Relaxed structures: Pm-3m MgAg(110) on Fm-3m CaF2(111)

4 cells of MgAg(110) on 5 of CaF2(111), with [001] along [1-21]; the film is strained by +3.2% and +1.1% in the plane and −0.9% along its normal. The learned potential PET-MAD placed the film on the substrate, for up to three pairs of terminations. DFT then relaxed up to 6 Å on each side of the interface, with the rest of the substrate held and the rest of the film rigid, and the same atoms of each slab alone.

The interface (20 Ag, 30 Ca, 60 F and 20 Mg atoms), relaxed in r2SCAN+rVV10:
130
Lattice="0 6.6465 0 -9.5934 -3.3233 0 0 0 43.2" pbc="T T F"
F -9.589 -3.321 7.212
F -7.67 0.002 7.212
F -3.833 0.002 7.212
F -5.752 3.325 7.212
F -1.914 3.325 7.212
Ca -7.673 -2.217 8.021
Ca -9.591 1.106 8.021
Ca -5.754 1.106 8.021
Ca -1.917 1.106 8.021
Ca -3.835 4.429 8.021
F -9.589 -1.108 8.811
F -5.752 -1.108 8.811
F -7.67 2.216 8.811
F -3.833 2.216 8.811
F -1.914 5.539 8.811
F -7.674 -2.216 10.354
F -5.756 1.107 10.354
F -1.918 1.107 10.354
F -3.837 4.43 10.354
F 0 4.43 10.354
Ca -5.76 -1.108 11.138
Ca -7.678 2.215 11.138
Ca -3.841 2.215 11.138
Ca -0.004 2.215 11.138
Ca -1.922 5.538 11.138
F -7.675 -0.002 11.926
F -3.837 -0.002 11.926
F -5.756 3.322 11.926
F -1.919 3.322 11.926
F 0 6.645 11.926
F -5.756 -1.108 13.497
F -7.675 2.215 13.497
F -3.837 2.216 13.497
F 0 2.215 13.497
F -1.919 5.539 13.497
Ca -7.675 0 14.281
Ca -3.837 0 14.281
Ca 0 0 14.281
Ca -5.756 3.323 14.281
Ca -1.919 3.323 14.281
F -7.675 -2.216 15.064
F -5.756 1.108 15.064
F -1.919 1.108 15.064
F -3.837 4.431 15.064
F 0 4.431 15.064
F -7.675 0 16.631
F -3.837 0 16.631
F 0 0 16.631
F -5.756 3.323 16.631
F -1.919 3.323 16.631
Ca -7.675 -2.216 17.414
Ca -5.756 1.108 17.414
Ca -1.919 1.108 17.414
Ca -3.837 4.431 17.414
Ca 0 4.431 17.414
F -5.756 -1.108 18.197
F -7.675 2.215 18.197
F -3.837 2.216 18.197
F 0 2.215 18.197
F -1.919 5.539 18.197
F -7.695 -2.207 19.762
F -9.582 1.119 19.762
F -5.756 1.075 19.765
F -1.929 1.119 19.762
F -3.816 4.44 19.762
Ca -5.756 -1.138 20.526
Ca -7.675 2.231 20.549
Ca -3.837 2.232 20.549
Ca -0.019 2.218 20.547
Ca -1.899 5.542 20.547
F -7.69 -0.013 21.338
F -3.822 -0.012 21.338
F -0.048 0.036 21.346
F -5.757 3.293 21.264
F -1.868 3.361 21.346
F -7.738 2.361 22.842
F -3.774 2.366 22.84
F -5.755 -1.286 22.858
F -0.063 2.203 22.985
F -1.855 5.529 22.985
Ca -7.614 -0.053 23.6
Ca -3.898 -0.053 23.6
Ca -5.755 3.268 23.736
Ca -1.911 3.316 23.754
Ca -0.005 6.638 23.755
F -5.755 1.072 23.889
F -7.769 -2.171 24.608
F -3.738 4.478 24.612
F -9.166 1.187 24.668
F -2.356 1.193 24.669
Mg -8.318 1.3 26.642
Mg -3.198 1.303 26.641
Mg -8.014 -2.055 26.659
Mg -3.493 4.59 26.662
Ag -5.757 -0.191 26.922
Ag -5.755 2.759 27
Ag -0.964 2.945 27.063
Ag -0.946 6.286 27.058
Ag -8.155 -0.365 29.006
Ag -3.353 -0.365 29.001
Ag -8.129 2.933 29.041
Ag -3.372 2.931 29.044
Mg -5.752 4.622 29.095
Mg -0.937 1.284 29.221
Mg -0.975 4.611 29.215
Mg -5.752 1.261 29.253
Mg -8.149 -2.041 31.454
Ag -5.751 -0.38 31.454
Mg -8.149 1.282 31.454
Mg -3.352 1.282 31.454
Ag -5.751 2.944 31.454
Ag -0.954 2.944 31.454
Mg -3.352 4.605 31.454
Ag -0.954 6.267 31.454
Mg -5.752 1.281 33.7
Mg -0.955 1.282 33.7
Mg -5.752 4.605 33.7
Mg -0.955 4.605 33.7
Ag -8.149 -0.379 33.763
Ag -3.353 -0.379 33.763
Ag -8.149 2.944 33.763
Ag -3.353 2.944 33.763
Ag -5.755 -0.379 35.896
Ag -5.755 2.944 35.896
Ag -0.959 2.944 35.896
Ag -0.959 6.267 35.896
Mg -8.154 -2.042 36.064
Mg -8.154 1.281 36.064
Mg -3.357 1.281 36.064
Mg -3.357 4.604 36.064

The strained slab of Pm-3m MgAg(110) alone (20 Ag and 20 Mg atoms), relaxed in r2SCAN+rVV10:
40
Lattice="0 6.6465 0 -9.5934 -3.3233 0 0 0 22.4" pbc="T T F"
Mg -8.163 -2.024 6.51
Mg -8.158 1.299 6.511
Mg -3.364 1.299 6.511
Mg -3.364 4.622 6.51
Ag -5.763 -0.367 6.678
Ag -5.763 2.965 6.678
Ag -0.966 2.965 6.678
Ag -0.966 6.279 6.678
Ag -8.156 -0.363 8.862
Ag -3.359 -0.363 8.861
Mg -5.758 1.299 8.895
Mg -0.962 1.299 8.895
Ag -8.156 2.961 8.861
Ag -3.359 2.961 8.861
Mg -5.758 4.622 8.898
Mg -0.961 4.622 8.899
Mg -8.158 -2.024 11.205
Ag -5.76 -0.362 11.205
Mg -8.158 1.299 11.205
Mg -3.361 1.299 11.205
Ag -5.76 2.961 11.205
Ag -0.963 2.961 11.205
Mg -3.361 4.623 11.205
Ag -0.963 6.284 11.205
Ag -8.158 -0.362 13.514
Ag -3.361 -0.362 13.514
Mg -5.76 1.299 13.451
Mg -0.964 1.299 13.451
Ag -8.158 2.961 13.514
Ag -3.361 2.961 13.514
Mg -5.76 4.622 13.451
Mg -0.964 4.622 13.451
Ag -5.764 -0.362 15.647
Ag -5.764 2.961 15.647
Ag -0.968 2.961 15.647
Ag -0.968 6.285 15.647
Mg -8.162 -2.025 15.815
Mg -8.162 1.298 15.815
Mg -3.366 1.298 15.815
Mg -3.366 4.622 15.815
